Relaxed surfaces of Sc11Te16 (C2/m)

Miller indices refer to the conventional cell with roughly a = 27.1 Å, b = 4.1 Å, c = 14.3 Å, beta = 94.0°. A slab's termination, or an adsorbate's site, needn't be the most stable one. Unless it was free, the lattice is the bulk crystal's, which may come from another functional.

A (001) slab (11 Sc and 16 Te atoms), relaxed in r2SCAN+rVV10:
27
Lattice="4.1165 0 0 -2.0583 13.5497 0 0 0 28.2334" pbc="T T F"
Te 0 6.154 7.501
Te 2.058 2.597 8.244
Sc 2.058 7.389 8.97
Te 2.058 12.633 9.162
Sc 0 4.029 9.531
Te 0 9.226 10.059
Sc 2.058 0.702 10.4
Te 2.058 5.631 11.164
Sc 2.058 10.949 11.363
Te 0 2.267 11.855
Sc 0 7.379 12.403
Te 0 12.413 12.817
Te 2.058 9.006 13.609
Sc 0 0.499 14.117
Te 0 5.542 14.624
Te 2.058 2.135 15.417
Sc 2.058 7.169 15.831
Te 2.058 12.281 16.378
Sc 0 3.599 16.871
Te 0 8.917 17.07
Sc 2.058 0.296 17.834
Te 2.058 5.322 18.174
Sc 2.058 10.519 18.702
Te 0 1.915 19.072
Sc 0 7.159 19.263
Te 0 11.952 19.989
Te 2.058 8.394 20.732

A (512) slab (44 Sc and 64 Te atoms), relaxed in r2SCAN+rVV10:
108
Lattice="16.5085 0 0 -4.3129 16.4592 0 0 0 23.9091" pbc="T T F"
Te 5.784 2.156 7.05
Te -2.499 10.515 7.044
Te 14.201 2.307 7.073
Te 5.753 6.348 7.137
Te 5.723 10.566 7.054
Te 10.22 6.346 7.432
Te 1.791 2.185 7.474
Te 10.208 2.155 7.482
Te 1.77 6.228 7.521
Te 14.251 6.32 7.499
Te 10.027 10.414 7.463
Te 1.598 14.446 7.491
Te 9.877 14.449 7.482
Te -2.361 14.484 7.489
Te 5.931 14.543 7.512
Te 1.748 10.424 7.563
Sc 3.985 0.291 7.673
Sc 12.316 0.302 7.741
Sc 4.004 4.267 7.73
Sc 12.166 4.267 7.735
Sc 3.934 8.261 7.725
Sc 12.053 12.455 7.732
Sc -0.242 4.22 7.769
Sc 12.173 8.348 7.761
Sc -0.396 12.33 7.805
Sc 7.823 12.336 7.787
Sc 3.778 12.482 7.754
Sc 10.034 2.31 10.31
Sc 1.92 2.28 10.359
Sc 9.967 6.289 10.367
Sc 14.228 6.306 10.424
Sc 9.968 10.288 10.41
Sc -2.451 14.539 10.398
Sc 5.823 14.533 10.422
Te 3.974 0.13 10.526
Te 8.102 0.121 10.497
Te 16.359 0.13 10.51
Te 7.999 4.214 10.46
Sc 1.905 6.286 10.542
Te 3.893 8.339 10.517
Te 7.985 8.351 10.455
Te 12.067 12.435 10.542
Sc 1.771 14.517 10.468
Sc 10.037 14.515 10.466
Te 12.243 0.154 10.553
Te -0.28 4.175 10.56
Te 3.916 4.222 10.564
Te 12.17 4.256 10.557
Te -0.269 8.304 10.557
Te 12.178 8.38 10.551
Sc 1.828 10.247 10.571
Te -0.338 12.427 10.607
Te 7.921 12.433 10.585
Te 3.82 12.46 10.568
Te 6.031 2.135 13.341
Te 1.929 2.161 13.324
Te 10.188 2.167 13.302
Sc 8.023 4.347 13.338
Te 5.935 10.372 13.345
Te 10.131 10.42 13.349
Sc 8.08 0.078 13.441
Sc 16.322 0.08 13.443
Te 14.293 2.159 13.367
Te 14.181 6.215 13.358
Te 5.958 6.256 13.392
Te 10.119 6.291 13.352
Sc 7.945 8.309 13.367
Te -2.319 10.339 13.352
Te 1.851 10.38 13.45
Te -2.392 14.441 13.356
Te 1.749 14.473 13.412
Te 5.877 14.464 13.383
Te 10.001 14.465 13.399
Sc 4.028 0.062 13.488
Sc 12.302 0.056 13.511
Sc -0.117 4.307 13.499
Te 1.866 6.243 13.454
Sc -0.116 8.305 13.542
Sc 12.131 8.289 13.485
Sc -0.183 12.285 13.599
Sc 7.931 12.314 13.55
Sc 2.028 2.259 16.122
Sc 10.246 2.264 16.104
Sc 14.187 6.247 16.148
Sc 10.093 10.375 16.14
Sc 6.073 2.113 16.155
Sc 14.307 2.139 16.177
Sc 5.917 6.334 16.184
Sc -2.315 10.328 16.174
Sc 5.847 10.328 16.179
Sc -2.465 14.293 16.168
Sc 5.866 14.303 16.236
Te 8.103 4.171 16.346
Te -0.026 0.146 16.427
Te 3.92 0.052 16.397
Te 8.253 0.148 16.418
Te 12.212 0.111 16.42
Te -0.176 4.181 16.446
Te 12.108 8.275 16.41
Te 8.081 8.367 16.388
Te -0.357 12.44 16.427
Te 8.06 12.409 16.435
Te -0.369 8.249 16.477
Te 4.098 8.247 16.772
Te 12.158 12.288 16.836
Te 4.127 4.029 16.855
Te 12.35 4.079 16.865
Te 4.067 12.439 16.859

A (20-1) slab (22 Sc and 32 Te atoms), relaxed in r2SCAN+rVV10 with the first 29 atoms held:
54
Lattice="4.1165 0 0 2.0583 19.0075 0 0 0 34.5992" pbc="T T F"
Te 4.117 13.748 11.877
Te 4.117 9.612 12.485
Sc 2.058 7.623 12.859
Te 4.117 5.488 13.091
Te 4.117 1.343 13.743
Sc 4.117 18.343 14.109
Te 2.058 16.241 14.423
Sc 4.117 14.042 14.825
Te 2.058 12.127 15.016
Te 2.058 7.993 15.7
Sc 4.117 6.078 15.892
Te 2.058 3.879 16.294
Sc 4.117 1.778 16.607
Te 4.117 18.778 16.974
Te 4.117 14.632 17.625
Sc 2.058 12.498 17.857
Te 4.117 10.509 18.232
Te 4.117 6.373 18.84
Sc 2.058 4.37 19.192
Te 4.117 2.262 19.512
Sc 2.058 0.169 19.934
Te 2.058 17.128 20.068
Sc 4.117 15.09 20.446
Te 2.058 13.053 20.824
Sc 4.117 11.004 20.958
Te 2.058 8.911 21.38
Sc 4.117 6.803 21.7
Te 2.058 4.801 22.052
Te 2.058 0.665 22.66
Te 4.117 4.528 7.42
Te 4.117 0.55 8.024
Sc 2.058 2.581 7.968
Te 2.058 15.105 8.606
Te 2.058 11.071 8.801
Sc 4.117 13.218 9.167
Te 2.058 7.15 9.813
Sc 4.117 9.23 9.813
Sc 4.117 5.067 10.21
Sc 4.117 0.916 10.816
Te 2.058 3.026 10.794
Te 4.117 17.85 11.166
Sc 2.058 15.753 11.441
Sc 2.058 17.705 23.073
Te 4.117 15.534 23.25
Te 4.117 11.442 23.856
Sc 2.058 9.412 24.356
Te 4.117 7.32 24.635
Sc 2.058 5.05 24.908
Te 4.117 3.442 25.695
Sc 4.117 15.958 25.988
Te 2.058 17.912 25.96
Sc 4.117 11.936 26.597
Te 2.058 14.026 26.963
Te 2.058 10.036 27.161

A (511) slab (44 Sc and 64 Te atoms), relaxed in r2SCAN+rVV10:
108
Lattice="14.8894 0 0 -1.9367 16.9043 0 0 0 27.7384" pbc="T T F"
Te 1.554 7.555 7.34
Te 3.044 15.07 7.352
Te 1.172 3.328 7.593
Sc 0.692 14.115 8.248
Te -1.162 16.181 8.22
Te -1.347 12.082 8.282
Sc -0.061 9.415 8.39
Sc -0.161 5.632 8.493
Sc 14.167 1.787 8.69
Te 12.64 7.775 8.668
Te 9.262 12.704 8.769
Te 12.263 3.9 8.85
Sc 11.624 14.26 8.974
Te 9.99 16.662 8.954
Te 8.137 4.557 9.053
Sc 10.476 6.086 9.427
Te 8.9 8.517 9.351
Te 7.885 0.409 9.717
Sc 7.741 14.955 9.669
Sc 7.272 10.847 9.904
Te 5.498 13.178 9.906
Sc 3.668 15.504 10.031
Sc 6.617 6.813 10.082
Te 5.007 9.169 10.074
Sc 6.211 2.835 10.236
Te 4.395 5.006 10.34
Te 3.928 1.002 10.488
Te 1.375 13.866 10.934
Te 0.859 9.708 10.986
Sc -0.315 16.228 11.107
Te 0.349 5.677 11.283
Sc -0.836 11.937 11.344
Te -0.129 1.654 11.476
Sc 13.531 7.972 11.605
Sc 13.013 4.025 11.688
Te 12.275 14.411 11.694
Te 11.735 10.309 11.841
Sc 10.48 16.8 11.843
Te 11.144 6.203 12.134
Te 10.75 2.197 12.231
Sc 9.475 8.609 12.222
Te 8.294 14.999 12.423
Sc 8.492 0.422 12.624
Te 7.829 10.961 12.635
Te 7.241 6.861 12.841
Sc 5.938 13.202 12.777
Te 6.756 2.81 13.005
Sc 5.383 9.194 12.997
Sc 4.868 5.224 13.128
Te 4.252 15.584 13.097
Te 3.763 11.536 13.318
Sc 4.417 1.01 13.358
Te 3.21 7.437 13.6
Te 2.728 3.337 13.782
Te 0.228 16.217 13.956
Te -0.255 12.117 14.138
Sc 0.475 1.64 14.381
Te -0.807 8.019 14.421
Te 13.593 3.97 14.641
Sc 12.977 14.33 14.611
Sc 12.462 10.36 14.741
Te 11.089 16.744 14.733
Te 10.604 12.693 14.898
Sc 11.907 6.352 14.961
Sc 11.289 2.228 15.114
Te 10.015 8.593 15.104
Te 9.551 4.555 15.315
Te 9.031 0.453 15.507
Sc 8.37 10.945 15.516
Te 6.701 13.352 15.604
Sc 7.365 2.754 15.895
Te 6.11 9.245 15.898
Te 5.569 5.144 16.045
Sc 4.314 11.582 16.133
Sc 4.832 15.529 16.05
Te 5.021 0.996 16.263
Sc 3.791 7.618 16.395
Te 2.607 13.877 16.456
Sc 3.27 3.326 16.631
Te 1.581 5.688 16.804
Te 2.097 9.846 16.752
Te 0.964 1.648 17.25
Te -1.44 14.548 17.398
Sc 11.633 16.719 17.503
Sc 14.177 4.05 17.708
Te 12.838 10.385 17.664
Sc 11.227 12.741 17.657
Te 12.346 6.376 17.833
Sc 10.573 8.707 17.834
Te 11.896 2.241 18.022
Sc 10.104 4.599 18.069
Sc 7.368 13.468 18.312
Te 8.944 11.037 18.387
Te 9.708 14.997 18.685
Te 7.855 2.892 18.784
Sc 6.221 5.294 18.764
Te 5.582 15.654 18.888
Sc 5.615 0.863 19.049
Te 8.582 6.851 18.97
Te 5.204 11.78 19.07
Sc 3.117 13.922 19.245
Sc 3.016 10.14 19.348
Te 4.117 3.373 19.519
Sc 2.263 5.439 19.491
Te 4.302 7.472 19.456
Te 1.783 16.226 20.146
Te -0.089 4.484 20.386
Te 1.401 11.999 20.398

A (311) slab (33 Sc and 48 Te atoms), relaxed in r2SCAN+rVV10:
81
Lattice="14.8904 0 0 0.7985 14.868 0 0 0 25.4566" pbc="T T F"
Te 6.916 0.15 6.847
Te 11.248 11.003 7.432
Te 2.776 1.206 7.662
Sc 9.06 12.891 7.731
Te 14.139 6.367 7.761
Sc 12.312 8.463 8.111
Te 6.862 11.387 8.321
Sc 5.403 14.083 8.293
Te 13.564 2.166 8.413
Te 10.176 6.802 8.609
Sc 12.16 4.584 8.9
Te 6.087 7.499 8.866
Sc 0.722 0.025 8.989
Te 3.087 12.338 8.964
Te 9.705 3.073 9.441
Sc 4.676 9.968 9.427
Te 13.927 13.266 9.629
Sc 11.527 0.794 9.747
Sc 7.802 5.404 9.655
Te 2.355 8.417 9.87
Te 5.689 3.692 10.207
Sc 11.647 11.541 10.248
Sc 4.052 6.046 10.285
Te 9.92 13.909 10.273
Sc 15.026 6.736 10.53
Te 13.224 9.136 10.644
Te 1.729 4.463 10.777
Sc 7.481 12.253 11.046
Te 5.957 14.597 11.031
Te 9.324 9.96 11.236
Sc 10.88 7.556 11.445
Te 12.649 5.181 11.6
Te 1.19 0.533 11.694
Sc 3.656 13.078 11.825
Te 5.34 10.564 12.077
Sc 10.296 3.542 12.284
Te 8.569 5.94 12.317
Sc 14.679 13.817 12.438
Te 12.023 1.244 12.484
Te 1.303 11.353 12.462
Sc 2.96 9.006 12.728
Te 7.989 1.9 12.973
Sc 6.131 4.195 13.018
Te 4.617 6.659 12.995
Te 12.241 12.072 13.139
Sc 10.514 14.47 13.173
Te 0.58 7.448 13.38
Sc 2.263 4.934 13.632
Te 3.931 2.612 13.763
Te 8.161 12.831 13.856
Sc 9.93 10.456 14.012
Te 11.486 8.052 14.22
Te 14.853 3.415 14.425
Sc 13.329 5.759 14.41
Te 4.19 13.549 14.679
Te 7.586 8.876 14.813
Sc 5.784 11.276 14.927
Te 10.89 4.103 15.184
Sc 9.163 6.471 15.209
Sc 1.868 11.967 15.172
Te 15.121 14.32 15.249
Te 3.565 9.595 15.587
Sc 8.484 2.35 15.71
Te 6.883 4.746 15.827
Sc 13.008 12.608 15.802
Te 10.307 0.071 16.016
Sc 1.244 8.044 16.03
Sc 4.399 3.12 16.467
Te 2.833 5.674 16.493
Te 14.723 10.513 16.591
Sc 8.65 13.428 16.557
Te 10.634 11.21 16.848
Te 6.448 0.979 17.043
Te 13.948 6.625 17.135
Sc 0.516 3.929 17.163
Sc 8.498 9.549 17.346
Sc 11.75 5.121 17.726
Te 6.671 11.645 17.695
Te 2.345 1.938 17.795
Te 9.562 7.009 18.025
Te 13.096 2.994 18.61

A (711) slab (44 Sc and 64 Te atoms), relaxed in r2SCAN+rVV10:
108
Lattice="14.8894 0 0 -3.0748 19.5378 0 0 0 26.6989" pbc="T T F"
Te 1.815 4.491 7.352
Te 9.899 13.622 7.393
Sc 0.197 6.466 7.925
Te 1.131 0.574 8.114
Te 5.695 14.889 8.13
Te 12.688 5.265 8.384
Sc 7.521 12.851 8.438
Sc -0.187 2.947 8.681
Te 5.571 10.764 8.811
Te 1.931 15.506 8.813
Te 8.83 6.175 9.056
Te 1.222 11.585 9.176
Sc 3.582 13.21 9.155
Te 12.236 1.415 9.278
Te -2.101 16.265 9.432
Te 8.166 2.188 9.53
Sc 10.512 3.737 9.518
Sc 6.93 8.278 9.454
Sc 11.102 18.725 9.506
Sc -0.265 13.97 9.769
Te 4.777 6.716 9.878
Sc 10.493 14.536 9.935
Te 8.832 16.975 10.106
Sc 6.618 4.514 10.191
Te 0.808 7.671 10.302
Te 12.335 12.275 10.355
Te 4.401 2.835 10.733
Sc -0.737 10.068 10.652
Sc 6.476 15.457 10.874
Te 4.77 17.829 10.877
Sc 6.218 0.703 11.027
Te 8.213 13.076 11.135
Te 11.784 8.337 11.154
Sc 13.552 5.981 11.317
Te 0.324 3.616 11.372
Sc 2.489 16.148 11.534
Te 0.826 18.508 11.558
Sc 5.943 11.295 11.747
Te 4.227 13.726 11.829
Sc 9.506 6.696 11.877
Sc 12.985 2.021 12.016
Te 7.784 9.043 11.971
Te 11.181 4.319 12.153
Te 11.685 19.189 12.248
Sc -1.45 16.809 12.255
Te 0.281 14.492 12.489
Te 3.751 9.753 12.607
Sc 5.346 7.369 12.719
Te 7.273 5.086 12.876
Te 11.092 15.116 12.946
Te 10.757 0.345 12.987
Sc 9.338 17.524 12.971
Sc -1.952 12.747 13.205
Te -0.168 10.519 13.312
Te 3.123 5.705 13.387
Sc 4.908 3.477 13.494
Te 7.088 15.878 13.712
Sc 5.432 18.237 13.728
Te 6.752 1.107 13.753
Te 10.571 11.137 13.823
Sc 12.499 8.855 13.98
Te -0.796 6.47 14.092
Te 2.675 1.731 14.209
Sc 1.331 18.952 14.444
Te 6.664 11.904 14.546
Te 3.085 16.572 14.451
Te 10.061 7.181 14.728
Sc 4.86 14.202 14.683
Sc 8.338 9.527 14.822
Te 13.618 2.497 14.87
Sc 11.902 4.928 14.952
Te -0.946 17.253 15.141
Sc 0.466 0.075 15.165
Te 2.631 12.607 15.327
Sc 4.293 10.242 15.382
Te 6.06 7.886 15.545
Te 9.632 3.147 15.564
Sc 11.626 15.52 15.672
Sc 11.368 0.766 15.825
Te 10 17.932 15.822
Sc 3.693 6.155 16.047
Te -1.446 13.389 15.966
Te 5.51 3.949 16.344
Te 2.147 8.552 16.396
Sc 11.226 11.709 16.508
Te 5.938 18.786 16.593
Sc 7.352 1.687 16.764
Te 13.068 9.507 16.821
Sc 3.22 2.253 16.93
Sc 10.915 7.946 17.245
Sc 7.333 12.487 17.181
Te 9.679 14.035 17.169
Sc 3.668 17.036 17.193
Te 1.982 19.496 17.266
Te 5.608 14.808 17.421
Sc 14.263 3.013 17.543
Te 1.733 4.638 17.523
Te 9.015 10.049 17.643
Te 1.024 0.717 17.885
Te 12.274 5.46 17.888
Sc 3.142 13.277 18.018
Sc 10.324 3.372 18.261
Te 5.157 10.958 18.315
Te 12.15 1.334 18.569
Te 1.824 15.65 18.585
Sc 2.759 9.757 18.773
Te 7.945 2.602 19.306
Te 1.14 11.732 19.347

A (511) slab (44 Sc and 64 Te atoms), relaxed in r2SCAN+rVV10:
108
Lattice="14.8894 0 0 -1.9367 16.9043 0 0 0 27.3678" pbc="T T F"
Te 14.081 4.243 6.722
Te 13.992 0.005 7.276
Te 11.529 12.73 7.4
Sc 12.533 6.085 7.873
Te 11.082 8.599 7.922
Sc 12.555 2.208 7.996
Sc 10.218 15.108 8.272
Te 10.185 0.428 8.392
Te 10.363 4.444 8.383
Sc 9.617 11.192 8.437
Te 6.46 5.359 8.473
Te 7.719 13.369 8.565
Sc 8.879 6.846 8.83
Te 7.289 9.278 8.79
Te 3.661 14.105 8.911
Sc 6.073 15.682 9.143
Te 6.305 1.161 9.167
Sc 5.04 7.567 9.516
Te 3.258 9.898 9.566
Sc 4.607 3.463 9.705
Te 2.75 5.818 9.74
Te 2.368 1.771 9.857
Sc 2.09 16.344 9.876
Sc 1.706 12.417 10.053
Te -0.144 14.527 10.143
Te -0.591 10.475 10.304
Sc 1.134 8.123 10.381
Te 13.633 6.422 10.47
Te 13.131 2.346 10.768
Sc 11.974 8.756 10.781
Te 10.704 15.156 11.071
Sc 11.399 4.505 11.197
Te 10.212 11.113 11.234
Sc 10.961 0.58 11.314
Sc 8.46 13.523 11.349
Te 9.651 7.028 11.526
Sc 7.846 9.387 11.644
Te 9.117 2.876 11.723
Te 6.613 15.714 11.883
Sc 6.863 1.199 12.036
Te 6.189 11.707 12.018
Te 5.651 7.594 12.26
Te 5.207 3.57 12.433
Sc 3.957 9.949 12.481
Sc 3.302 5.775 12.644
Te 2.68 16.382 12.642
Sc 2.735 1.816 12.779
Te 2.193 12.309 12.834
Sc 0.315 14.748 12.937
Te 1.641 8.192 13.109
Te 1.124 4.146 13.186
Sc -0.165 10.544 13.219
Te 0.577 0.032 13.393
Te 12.498 8.788 13.69
Te 13.068 12.867 13.678
Te 12.037 4.719 13.975
Sc 10.842 11.112 14.149
Te 11.489 0.606 14.182
Te 9.036 13.463 14.259
Sc 10.361 6.908 14.431
Te 8.484 9.346 14.534
Sc 9.878 2.935 14.589
Te 7.997 5.274 14.725
Sc 7.375 15.881 14.724
Te 7.406 1.182 14.935
Sc 6.72 11.707 14.886
Te 5.026 14.061 15.107
Sc 5.75 3.553 15.332
Te 4.487 9.949 15.35
Te 4.063 5.941 15.485
Te 3.496 1.875 15.645
Sc 2.83 12.268 15.724
Te 1.025 14.628 15.841
Sc 2.216 8.133 16.018
Sc 1.652 4.171 16.054
Te 0.465 10.543 16.133
Sc 1.214 0.247 16.171
Te -0.028 6.5 16.297
Te 14.372 2.405 16.6
Sc -1.298 12.9 16.586
Te 11.933 15.234 16.897
Sc 9.543 13.532 16.987
Te 11.267 11.181 17.064
Te 10.821 7.129 17.224
Sc 8.97 9.238 17.315
Te 10.245 2.981 17.51
Sc 8.587 5.312 17.491
Te 7.927 15.838 17.628
Sc 8.006 1.289 17.663
Te 7.419 11.757 17.802
Sc 5.636 14.089 17.852
Te 6.308 3.591 18.201
Sc 4.603 5.974 18.225
Te 7.015 7.55 18.457
Sc 1.798 14.81 18.538
Te 3.388 12.378 18.577
Te 2.958 8.286 18.802
Sc 1.06 10.464 18.931
Te 4.216 16.297 18.895
Te 2.251 0.307 18.985
Te 2.428 4.323 18.976
Sc 0.459 6.548 19.096
Sc 0.058 2.543 19.372
Te -0.406 13.057 19.446
Sc 13.033 15.571 19.495
Te -0.852 8.926 19.968
Te 13.511 4.747 20.091
Te 13.422 0.509 20.646

A (100) slab (11 Sc and 16 Te atoms), relaxed in r2SCAN+rVV10 with the first 10 atoms held:
27
Lattice="4.1165 0 0 0 14.309 0 0 0 28.4077" pbc="T T F"
Sc 0 4.646 12.417
Sc 0 11.889 12.358
Te 2.058 3.474 14.202
Te 0 7.031 14.215
Te 2.058 10.629 14.205
Te 0 14.192 14.222
Sc 0 2.22 15.926
Sc 2.058 5.881 15.9
Sc 0 9.374 15.92
Sc 2.058 13.034 15.893
Te 0 4.993 7.452
Te 0 9.477 7.481
Sc 2.058 3.873 9.164
Sc 0 7.207 9.175
Sc 2.058 10.339 9.372
Te 0 2.462 10.638
Te 2.058 12.891 10.64
Te 2.058 6.103 10.933
Te 0 9.317 11.189
Te 2.058 1.037 17.605
Te 0 4.639 17.606
Te 2.058 8.196 17.596
Te 0 11.799 17.608
Sc 2.058 3.267 19.421
Sc 2.058 10.429 19.414
Te 0 2.736 21.116
Te 0 9.884 21.106

A (712) slab (44 Sc and 64 Te atoms), relaxed in r2SCAN+rVV10 with the first 41 atoms held:
108
Lattice="16.5085 0 0 -6.3659 18.7258 0 0 0 25.4584" pbc="T T F"
Sc 1.975 0.722 11.008
Sc 6.03 0.718 10.955
Sc 10.229 0.728 11.004
Sc 14.284 0.713 10.96
Te -2.361 17.406 11.294
Te 1.778 17.397 11.312
Te 5.887 17.399 11.296
Te 10.032 17.399 11.311
Sc 3.82 15.278 11.682
Sc -4.358 15.266 11.755
Te -2.282 13.369 11.938
Te 1.837 13.36 11.941
Te 10.065 13.317 11.961
Te 6.012 13.388 11.952
Sc 3.845 11.305 12.222
Sc 8.047 11.318 12.27
Sc 12.249 11.33 12.317
Te 10.083 9.247 12.587
Te -2.251 9.275 12.598
Te 1.868 9.266 12.601
Te 6.03 9.318 12.578
Sc 3.944 7.369 12.785
Sc 12.275 7.357 12.857
Te 1.947 5.229 13.245
Te 6.063 5.236 13.228
Te 10.207 5.236 13.243
Te 14.317 5.238 13.227
Sc 3.977 3.187 13.531
Sc 12.231 3.182 13.536
Sc -0.078 3.192 13.584
Sc 8.176 3.197 13.579
Te 6.091 1.141 13.888
Te 10.2 1.143 13.872
Te 14.345 1.143 13.886
Te 1.952 1.15 13.87
Sc 1.767 17.748 14.257
Sc 10.098 17.736 14.33
Te -4.335 15.839 14.514
Te -0.216 15.829 14.517
Te 8.012 15.787 14.536
Te 3.959 15.857 14.527
Te 6.465 4.18 7.22
Te 10.07 0.182 7.999
Sc 7.893 2.052 8.015
Te 5.963 0.11 8.064
Te 1.84 0.151 8.092
Te 14.312 0.222 8.127
Te 7.846 14.925 8.139
Te -0.467 14.958 8.123
Sc 9.946 16.921 8.547
Sc 5.939 16.971 8.526
Sc 1.64 16.79 8.579
Sc -2.552 16.879 8.557
Te -4.525 14.835 8.749
Te 3.853 14.928 8.684
Te -0.444 10.837 8.883
Sc -2.241 12.842 9.19
Sc 6 12.94 9.199
Te 12.115 10.811 9.339
Te 4.022 10.94 9.282
Te 8.084 10.927 9.333
Te -0.382 6.708 9.435
Te 8.081 6.964 9.604
Sc -2.185 8.878 9.803
Sc 5.986 8.93 9.799
Sc 10.109 8.874 9.824
Sc 6.109 4.958 9.871
Te 4.006 6.843 9.97
Te 12.123 6.795 9.983
Sc 14.342 4.976 10.373
Te -0.181 2.765 10.709
Te 4.057 2.792 10.67
Te 8.142 2.812 10.697
Te 12.268 2.779 10.657
Sc 1.76 13.68 14.929
Sc 5.932 13.74 14.899
Sc 10.237 13.774 14.867
Te 3.956 11.731 15.2
Te 8.028 11.652 15.173
Sc 10.203 9.602 15.348
Sc 1.786 9.736 15.334
Te 12.113 11.653 15.253
Te -0.065 11.709 15.562
Te 4.007 7.697 15.85
Te 12.282 7.677 15.873
Sc 1.987 5.635 16.012
Sc 10.23 5.637 16.003
Sc 14.45 5.737 15.978
Sc 6.142 5.772 15.955
Te 0.022 7.613 16.443
Te -0.155 3.622 16.526
Te 4.132 3.719 16.548
Te 8.112 3.7 16.519
Te 12.375 3.705 16.536
Te 8.29 7.693 16.465
Sc 6.074 1.529 16.695
Sc 14.295 1.469 16.667
Te 10.048 18.357 17.13
Te 2.043 18.556 17.074
Sc 3.903 16.386 17.246
Sc 0.06 16.532 17.187
Sc 8.069 16.335 17.282
Sc 7.988 12.67 17.709
Te 6.059 18.318 17.715
Te -1.918 18.373 17.803
Te 5.885 14.341 17.86
Te 10.102 14.303 17.864
Te 1.899 14.535 17.921

A (712) slab (44 Sc and 64 Te atoms), relaxed in r2SCAN+rVV10 with the first 40 atoms held:
108
Lattice="16.5085 0 0 -6.3659 18.7258 0 0 0 24.8328" pbc="T T F"
Sc -0.261 16.244 10.566
Sc 3.941 16.256 10.613
Sc 8.143 16.269 10.661
Te -2.238 14.205 10.945
Te 5.977 14.186 10.931
Te 10.151 14.214 10.942
Te 1.924 14.257 10.922
Sc -0.162 12.308 11.128
Sc 8.169 12.296 11.201
Te -2.159 10.168 11.589
Te 1.957 10.175 11.572
Te 6.101 10.175 11.587
Te 10.211 10.177 11.571
Sc -0.129 8.126 11.875
Sc 4.071 8.136 11.923
Sc 8.125 8.121 11.879
Sc 12.324 8.13 11.927
Te 1.985 6.08 12.232
Te 6.094 6.082 12.216
Te 10.239 6.081 12.23
Te 14.354 6.089 12.213
Sc 4.027 3.961 12.601
Sc 12.358 3.949 12.674
Te 2.044 2.042 12.86
Te 10.272 2 12.88
Te 6.219 2.07 12.871
Te 14.433 2.052 12.857
Sc -2.314 18.713 13.141
Sc 8.254 0 13.189
Sc 12.456 0.013 13.236
Te -4.291 16.674 13.52
Te -0.129 16.726 13.498
Te 3.924 16.655 13.507
Te 8.098 16.684 13.517
Sc -2.215 14.777 13.704
Sc 6.116 14.765 13.777
Te -0.096 12.644 14.148
Te 8.158 12.646 14.146
Te -4.212 12.637 14.164
Te 4.048 12.644 14.162
Te -4.338 15.472 7.244
Te 7.968 15.529 7.582
Te -0.138 15.726 7.58
Te 4.078 15.654 7.615
Sc 10.172 17.12 7.642
Te 12.016 11.457 7.744
Te 3.872 11.665 7.761
Sc 1.989 17.344 7.766
Sc 5.955 13.54 8.242
Sc 10.265 13.571 8.188
Sc 1.874 13.689 8.175
Te 8.038 11.621 8.318
Te -0.111 11.678 8.322
Sc 1.962 9.8 8.815
Sc 10.204 9.754 8.781
Te 12.134 7.534 8.936
Te 3.906 7.582 8.916
Te 8.154 7.597 8.925
Te -0.079 7.651 8.922
Te -0.266 3.648 9.009
Te 7.994 3.604 8.966
Sc 10.094 5.527 9.487
Sc 1.85 5.559 9.495
Sc 6.042 5.655 9.459
Sc 14.299 5.666 9.457
Te 3.999 3.612 9.578
Te 12.253 3.597 9.615
Sc 6.093 1.704 10.116
Sc 14.396 1.663 10.149
Te 10.079 18.379 10.067
Te -2.158 18.365 10.198
Te 6.015 18.271 10.255
Te 1.923 18.4 10.286
Sc -2.164 10.569 14.634
Sc 6.088 10.587 14.637
Sc 10.284 10.596 14.648
Sc 2.013 10.603 14.676
Te -0.023 8.535 14.772
Te 4.026 8.528 14.812
Te 8.215 8.518 14.786
Te 12.246 8.477 14.822
Sc 1.978 6.343 15.089
Sc 10.154 6.322 15.062
Te 12.296 4.529 15.447
Te 4.208 4.539 15.471
Sc 6.212 2.482 15.63
Sc 2.004 2.445 15.66
Sc 10.326 2.411 15.662
Te 0.193 4.607 16.027
Te 8.236 0.437 16.121
Te 12.293 0.42 16.148
Te 4.22 0.527 16.107
Te 8.303 4.457 16.072
Sc 3.953 17.091 16.27
Sc -4.339 17.178 16.278
Te 0.255 0.5 16.556
Te -2.116 15.182 16.704
Te 6.118 15.189 16.714
Sc -4.171 13.104 16.931
Sc 4.072 13.11 16.932
Sc -0.021 13.188 16.91
Sc 8.305 13.187 16.91
Te 10.363 15.133 17.311
Te 2.096 15.172 17.311
Te 10.251 11.138 17.401
Te -2.048 11.208 17.434
Te 1.985 11.178 17.421
Te 6.213 11.245 17.434
